Relaxed structures from a DFT study of interstitial H near the interface of orthorhombic Hf0.5Zr0.5O2(100) on amorphous SiO2

They can include metastable forms and reference structures, such as a clean host or a free molecule. Learned potentials proposed many of the starting structures, and made any amorphous part.

A periodic cell (HHf50O348Si74Zr50, charge -1), relaxed in HSE06:
523
Lattice="11.3553 11.343 0 -11.2586 11.343 0 0 0 25.8547" pbc="T T T"
O -1.565 19.31 0.017
O 2.889 6.006 0.15
O -1.612 7.967 0.053
O -0.096 10.226 0.08
O -4.831 12.51 0.141
O -0.043 21.585 0.052
O -6.355 7.616 0.24
O 4.952 7.66 0.238
O 6.809 12.389 0.196
O 2.926 17.321 0.17
O 0.366 6.776 0.327
O -4.052 8.82 0.307
O 7.275 8.84 0.257
O 9.373 13.225 0.288
O 0.386 18.102 0.323
O -8.844 10.921 0.379
O 2.459 10.916 0.389
O -1.934 13.244 0.387
O 4.94 15.445 0.414
O -6.318 15.546 0.38
Zr -2.168 15.393 0.897
Zr -2.182 4.115 0.969
Hf 1.122 4.979 0.986
Zr -8.833 13.167 0.968
Zr 2.455 13.164 0.96
Hf 1.116 16.293 0.951
Hf -7.716 9.304 1.072
Hf 3.565 9.291 1.07
Zr -4.43 10.795 1.141
Zr -0.007 8.57 1.238
Zr 0.053 19.921 1.198
Zr 4.645 5.863 1.322
Zr 6.844 10.667 1.304
Hf -5.316 14.175 1.323
Zr 4.698 17.156 1.296
Hf -3.08 7.382 1.433
Hf 10.523 11.939 1.443
Hf 5.965 14.106 1.379
Hf -3.018 18.725 1.406
Hf -0.812 11.909 1.456
O 8.806 10.749 1.757
O 4.286 12.94 1.788
O -7.026 13.018 1.821
O -0.387 3.706 1.858
O -4.715 6.16 1.867
O 1.875 8.45 1.901
O -2.537 10.705 1.883
O -0.353 15.052 1.854
O -4.673 17.584 1.894
O 1.921 19.802 1.893
O -5.903 10.099 2.367
O 5.308 10.077 2.41
O 2.069 14.745 2.443
O 7.741 14.652 2.444
O 0.944 1.082 2.462
O 2.01 3.394 2.465
O 0.969 12.423 2.462
O -3.57 14.707 2.46
O -2.416 5.592 2.607
O 3.147 5.575 2.63
O -1.389 7.911 2.591
O -2.373 16.976 2.597
O -1.34 19.281 2.562
O -7.14 7.938 2.667
O 4.162 7.896 2.675
O -0.272 10.204 2.72
O -4.743 12.394 2.715
O 3.28 16.934 2.68
O -0.211 21.57 2.691
O 6.521 12.351 2.763
O 0.695 6.16 2.947
O 0.766 17.495 2.938
O 7.493 8.721 2.952
O -8.253 10.739 3.014
O 3.01 10.74 3.041
O 5.344 15.364 3.013
O -5.978 15.461 2.999
O -1.505 1.623 3.11
O -3.782 8.549 3.064
O -1.457 12.963 3.134
Zr 0.258 2.843 3.627
Zr 2.42 7.322 3.629
Zr 4.632 11.844 3.619
Zr -6.615 11.862 3.577
Zr 0.297 14.189 3.611
Zr 2.484 18.672 3.613
Zr -4.253 5.115 3.661
Zr -2.062 9.683 3.745
Zr 9.284 9.7 3.72
Zr -4.185 16.471 3.65
Hf 3.438 4.071 4.004
Hf -1.007 6.3 4.035
Hf -5.638 8.604 3.951
Hf 5.66 8.588 3.968
Hf -10.02 10.876 3.973
Hf 1.249 10.879 3.994
Hf -3.304 13.165 4.023
Hf 8.004 13.153 4.027
Hf 3.479 15.419 4.026
Hf -0.949 17.641 4.008
O -0.95 4.243 4.539
O -5.481 6.528 4.48
O 5.85 6.551 4.498
O 1.268 8.795 4.522
O 8.122 11.106 4.539
O -7.725 13.326 4.472
O 3.564 13.332 4.473
O -0.906 15.59 4.53
O 1.324 20.141 4.507
O -3.198 11.111 4.564
O 0.53 1.274 5.024
O 5.078 10.343 5.03
O -6.226 10.355 5.019
O 0.567 12.625 5.036
O 2.775 5.81 5.113
O -1.719 8.081 5.091
O -3.952 14.913 5.07
O 7.357 14.901 5.068
O 2.809 17.163 5.128
O -1.675 19.44 5.051
O 1.694 3.545 5.241
O -2.831 5.821 5.235
O 1.737 14.894 5.236
O -2.771 17.174 5.232
O -7.343 8.084 5.267
O 3.957 8.082 5.275
O -0.584 10.374 5.289
O -5.057 12.649 5.332
O -0.524 21.72 5.269
O 6.259 12.636 5.354
O 0.21 6.535 5.722
O -4.336 8.834 5.696
O 6.984 8.831 5.668
O -8.819 11.088 5.713
O 2.489 11.096 5.72
O -6.563 15.611 5.716
O 4.744 15.608 5.716
O 0.244 17.882 5.717
O -2.077 13.38 5.768
O 9.24 13.375 5.755
Zr -2.191 4.083 6.303
Zr 4.587 6.344 6.28
Zr 0.082 8.629 6.279
Zr -4.445 10.898 6.287
Zr 6.867 10.888 6.287
Zr -8.93 13.138 6.274
Zr 2.36 13.144 6.285
Zr -2.143 15.431 6.3
Zr 4.632 17.693 6.276
Zr 0.138 19.974 6.263
Hf -3.18 7.433 6.598
Hf -7.64 9.682 6.603
Hf 3.658 9.683 6.614
Hf -0.891 11.979 6.612
Hf 10.43 11.976 6.603
Hf -3.126 18.775 6.588
Hf 1.376 5.133 6.657
Hf -5.392 14.232 6.66
Hf 5.913 14.226 6.666
Hf 1.419 16.484 6.654
O -4.876 6.247 7.119
O 1.93 8.582 7.148
O -4.825 17.599 7.122
O 1.981 19.92 7.134
O -0.354 3.998 7.18
O -2.628 10.854 7.198
O 8.687 10.856 7.182
O -7.115 13.104 7.197
O 4.187 13.103 7.195
O -0.307 15.341 7.178
O 0.835 1.145 7.59
O 0.875 12.486 7.595
O -1.359 19.313 7.638
O 3.15 5.674 7.691
O -1.407 7.967 7.658
O -5.897 10.249 7.655
O 5.411 10.249 7.652
O -3.627 14.793 7.726
O 7.68 14.788 7.724
O 3.2 17.014 7.693
O -2.527 5.699 7.849
O -0.268 10.226 7.835
O -2.479 17.047 7.846
O -0.214 21.57 7.823
O 1.996 3.405 7.945
O -7.028 7.994 7.87
O 4.277 7.995 7.876
O 2.042 14.747 7.939
O -4.732 12.518 7.985
O 6.575 12.516 7.991
O 0.766 6.284 8.342
O -3.777 8.582 8.336
O 7.528 8.593 8.322
O 0.814 17.632 8.338
O -1.524 1.774 8.421
O -8.229 10.841 8.367
O 3.077 10.839 8.375
O -1.479 13.118 8.429
O -6.007 15.325 8.42
O 5.301 15.319 8.422
Zr 0.185 2.895 8.945
Zr -4.361 5.234 8.911
Zr 2.506 7.444 8.879
Zr -2.076 9.75 8.889
Zr 9.234 9.752 8.878
Zr 0.232 14.238 8.947
Zr -4.313 16.579 8.911
Zr 2.557 18.789 8.872
Zr -6.511 11.995 8.958
Zr 4.796 11.996 8.959
Hf -10.076 10.837 9.138
Hf 1.228 10.833 9.146
Hf -1.088 6.434 9.182
Hf -1.04 17.778 9.175
Hf 3.432 4.053 9.348
Hf -5.596 8.723 9.286
Hf 5.712 8.722 9.285
Hf 7.99 13.285 9.349
Hf 3.479 15.398 9.343
Hf -3.321 13.287 9.352
O -5.594 6.629 9.688
O 5.713 6.631 9.69
O 1.223 8.782 9.664
O 1.274 20.129 9.653
O -0.978 4.371 9.832
O -0.933 15.717 9.828
O -2.99 11.298 9.988
O 8.319 11.296 9.979
O -7.709 13.328 9.999
O 3.599 13.329 9.999
O 0.653 1.23 10.098
O 0.705 12.573 10.098
O -1.695 8.173 10.241
O -6.129 10.486 10.245
O 5.183 10.486 10.241
O -1.646 19.517 10.227
O 2.742 5.843 10.257
O 2.789 17.188 10.253
O -2.883 5.99 10.402
O -0.581 10.395 10.368
O -3.947 15.069 10.413
O 7.362 15.067 10.412
O -2.835 17.335 10.399
O -0.531 21.738 10.357
O -7.405 8.22 10.547
O 1.617 3.558 10.633
O 3.901 8.221 10.555
O -5.052 12.817 10.636
O 6.258 12.816 10.636
O 1.663 14.903 10.623
O -4.277 8.982 10.946
O 7.033 8.981 10.942
O 0.02 6.574 11.014
O -6.586 15.671 11.05
O 4.72 15.671 11.046
O 0.067 17.919 11.007
O -2.136 2.233 11.141
O -9.026 10.864 11.115
O 2.28 10.862 11.122
O -2.09 13.579 11.144
Zr 4.464 6.426 11.445
Zr 0.131 8.685 11.448
Zr 4.513 17.767 11.441
Zr 0.184 20.028 11.437
Zr -2.256 4.297 11.491
Zr -9.077 12.911 11.509
Zr 2.232 12.91 11.507
Zr -2.208 15.643 11.489
Zr -4.564 10.987 11.684
Zr 6.746 10.985 11.681
Hf -1.281 11.772 11.664
Hf 10.033 11.772 11.657
Hf -3.068 7.579 11.831
Hf 1.286 16.627 11.843
Hf -3.018 18.924 11.827
Hf 1.237 5.28 11.852
Hf -5.348 14.411 12.107
Hf 5.96 14.41 12.102
O -4.916 6.405 12.152
O 6.392 6.409 12.153
O 1.818 8.267 12.3
Hf -7.951 9.522 12.306
Hf 3.352 9.522 12.318
O 1.87 19.608 12.288
O -0.44 4.01 12.522
O -0.389 15.356 12.511
O 0.273 1.503 12.596
O 8.46 11.149 12.595
O -2.855 11.153 12.604
O 0.321 12.846 12.594
O 3.006 5.844 12.83
O 3.057 17.182 12.825
O -1.415 8.207 12.885
O -0.35 10.355 12.945
O -1.364 19.554 12.876
O -0.29 21.697 12.935
O -2.524 5.828 12.988
O -7.799 12.358 12.973
O 3.512 12.356 12.97
O -2.474 17.173 12.985
O -6.144 10.42 13.081
O 5.166 10.419 13.081
O -5.184 12.636 13.139
O 6.129 12.635 13.136
O -6.684 7.765 13.175
O 4.624 7.767 13.182
O -3.805 15.183 13.227
O 7.502 15.179 13.226
O 1.89 3.296 13.279
O 1.944 14.638 13.261
Si 0.279 2.884 13.412
Si 0.333 14.23 13.401
O -4.012 8.312 13.528
O 7.299 8.316 13.525
Si -5.195 7.267 13.564
Si 6.116 7.271 13.565
O -6.73 14.783 13.57
O 4.581 14.781 13.566
O 0.803 5.869 13.772
Si -6.476 11.873 13.781
Si 4.836 11.875 13.778
O 0.853 17.212 13.764
Si -0.979 9.305 14.021
Si -0.921 20.649 14.011
Si -3.494 5.182 14.138
Si -3.442 16.529 14.137
O -8.595 9.877 14.175
O 2.71 9.88 14.188
Si 2.276 6.148 14.32
Si 2.326 17.487 14.313
Si 3.164 3.531 14.384
Si 3.213 14.871 14.373
O -4.818 6.05 14.608
O -4.764 17.398 14.609
O 0.299 8.755 14.824
O 0.354 20.091 14.814
O -0.279 2.678 14.865
O -0.21 14.035 14.859
O -2.112 9.616 15.133
O 9.21 9.628 15.125
O 2.897 4.913 15.169
O 2.52 7.464 15.2
Si 1.868 8.953 15.187
O 2.942 16.25 15.162
O 2.576 18.802 15.19
Si 1.923 20.291 15.174
O -6.51 12.025 15.408
O 4.803 12.031 15.406
O -2.621 5.008 15.483
O -8.397 13.721 15.484
O 2.905 13.714 15.469
O -2.565 16.355 15.479
O -10.909 11.649 15.996
O 0.402 11.655 15.995
Si -0.263 1.776 16.202
Si -0.195 13.133 16.195
Si -7.16 13.184 16.369
Si 4.139 13.186 16.361
O -1.801 7.37 16.457
O -6.194 14.492 16.531
O 5.091 14.505 16.531
O -1.76 18.723 16.452
Si -2.105 8.959 16.628
O 9.54 12.929 16.605
O -1.75 12.955 16.588
Si -2.049 20.314 16.62
Si -1.916 5.785 16.727
O 1.773 9.569 16.705
Si -1.86 17.136 16.722
O 1.834 20.906 16.691
O -0.523 5.027 17.061
O -0.465 16.383 17.054
Si 0.534 10.509 17.157
Si 0.599 21.843 17.153
O 0.518 2.648 17.316
O 0.589 14.006 17.305
O -3.767 14.416 17.339
O 7.521 14.417 17.324
O -3.529 9.155 17.43
O 7.783 9.196 17.41
O -0.868 9.697 17.391
O -0.805 21.035 17.39
Si -5.228 14.928 17.75
Si 6.064 14.934 17.747
O 3.709 12.748 17.867
O -7.587 12.756 17.879
Si -2.554 13.52 17.863
Si 8.725 13.518 17.864
Si -0.25 3.823 18.123
O -2.702 5.58 18.106
Si -0.18 15.179 18.115
O -5.181 16.509 18.119
O 6.121 16.509 18.141
O -2.645 16.927 18.1
O -10.437 11.322 18.514
O 0.822 11.342 18.518
O -1.598 3.107 18.702
O -3.138 12.271 18.681
O 8.115 12.297 18.708
O -1.522 14.455 18.7
Si -4.236 8.922 18.901
Si 7.059 8.946 18.871
Si -3.997 5.816 19.003
O 5.577 14.105 19.042
Si -3.951 17.176 18.976
O -5.713 14.11 19.052
O 7.279 7.406 19.237
O -5.848 9.062 19.2
O 5.448 9.094 19.175
O -4.008 7.385 19.297
Si -7.013 13.202 19.349
Si 4.275 13.201 19.337
O 0.707 15.696 19.332
O 0.623 4.332 19.352
O 1.27 6.887 19.694
O 1.333 18.254 19.703
O -3.519 9.961 19.905
O 7.783 9.962 19.898
O 0.55 9.354 20.038
Si 0.299 10.93 19.993
Si -2.819 11.409 20.006
Si 8.495 11.402 19.992
Si 0.366 22.292 19.987
O 10.067 11.233 20.079
O -6.559 11.886 20.139
O 4.735 11.895 20.139
O 0.616 20.72 20.093
O -1.249 11.226 20.163
O -3.874 5.058 20.415
Si 1.124 5.432 20.39
O -8.215 8.723 20.443
O 3.075 8.715 20.409
O -7.965 14.012 20.395
O 3.311 14.007 20.374
O -3.83 16.459 20.404
Si 1.214 16.787 20.376
Si 1.538 8.226 20.567
Si -6.609 8.801 20.633
Si 4.68 8.81 20.601
Si 1.604 19.58 20.596
O 2.685 16.441 20.91
O 2.577 5.075 20.952
O 1.046 11.727 21.161
O -10.295 11.789 21.159
O 5.114 15.659 21.241
O -6.223 15.77 21.203
O 5.204 7.474 21.349
O -3.326 12.244 21.257
O 8.048 12.197 21.299
Si 3.548 3.91 21.443
O -6.101 7.455 21.379
Si 3.591 15.234 21.432
O 0.144 5.545 21.676
O -6.234 9.954 21.708
O 5.042 9.954 21.691
Si -6.573 11.523 21.723
Si 4.722 11.522 21.718
Si 6.621 15.939 21.698
Si -4.71 15.998 21.674
O 0.246 16.866 21.673
O 1.042 7.954 22.088
O 1.112 19.284 22.111
O -4.081 14.627 22.185
O 7.289 14.585 22.247
O -8.011 11.759 22.36
O 3.306 11.783 22.387
Si -4.041 13.047 22.434
Si 7.292 12.994 22.444
O 5.795 12.403 22.541
Si -9.576 11.996 22.577
Si 1.728 11.964 22.589
O -5.533 12.43 22.551
O -4.811 5.745 22.834
Si 0.441 6.639 22.843
O -4.762 17.138 22.825
Si 0.508 17.961 22.847
Si -5.829 7.006 22.914
Si 5.468 7.045 22.893
O 3.364 3.654 23.037
O 3.359 14.99 23.02
O 1.386 2.128 23.172
O 1.402 13.437 23.172
O 4.091 6.705 23.645
O -0.904 6.776 23.717
O -10.073 10.915 23.687
O 1.241 10.884 23.702
O 4.149 18.011 23.671
O -0.853 18.099 23.695
O 1.623 6.236 23.847
O -5.097 8.175 23.779
O 6.172 8.238 23.755
O 8.125 12.74 23.808
O -3.173 12.852 23.756
O 1.676 17.559 23.867
Si 2.516 14.167 24.139
Si 2.502 2.843 24.152
Si 2.835 6.952 24.668
Si 2.888 18.275 24.69
O -7.963 13.067 24.979
O 3.332 13.066 24.972
O 2.677 8.477 25.173
O 2.724 19.8 25.187
Si -1.102 6.435 25.307
Si -5.408 8.641 25.279
Si 5.891 8.683 25.265
Si -10.154 11.087 25.276
Si 1.143 11.068 25.29
Si 7.986 13.237 25.313
Si -1.076 17.764 25.283
Si -3.324 12.941 25.354
O 1.88 3.575 25.517
H -3.022 11.351 25.484
O 1.892 14.9 25.496
O -0.581 16.123 25.523
O -0.607 4.797 25.56
O -6.1 10.063 25.603
O 5.227 10.107 25.656
O -3.765 14.586 25.7
O 7.494 14.735 25.672
O 0.593 1.205 25.796
O -2.651 5.882 25.847
O 0.633 12.531 25.802
O -2.625 17.224 25.824
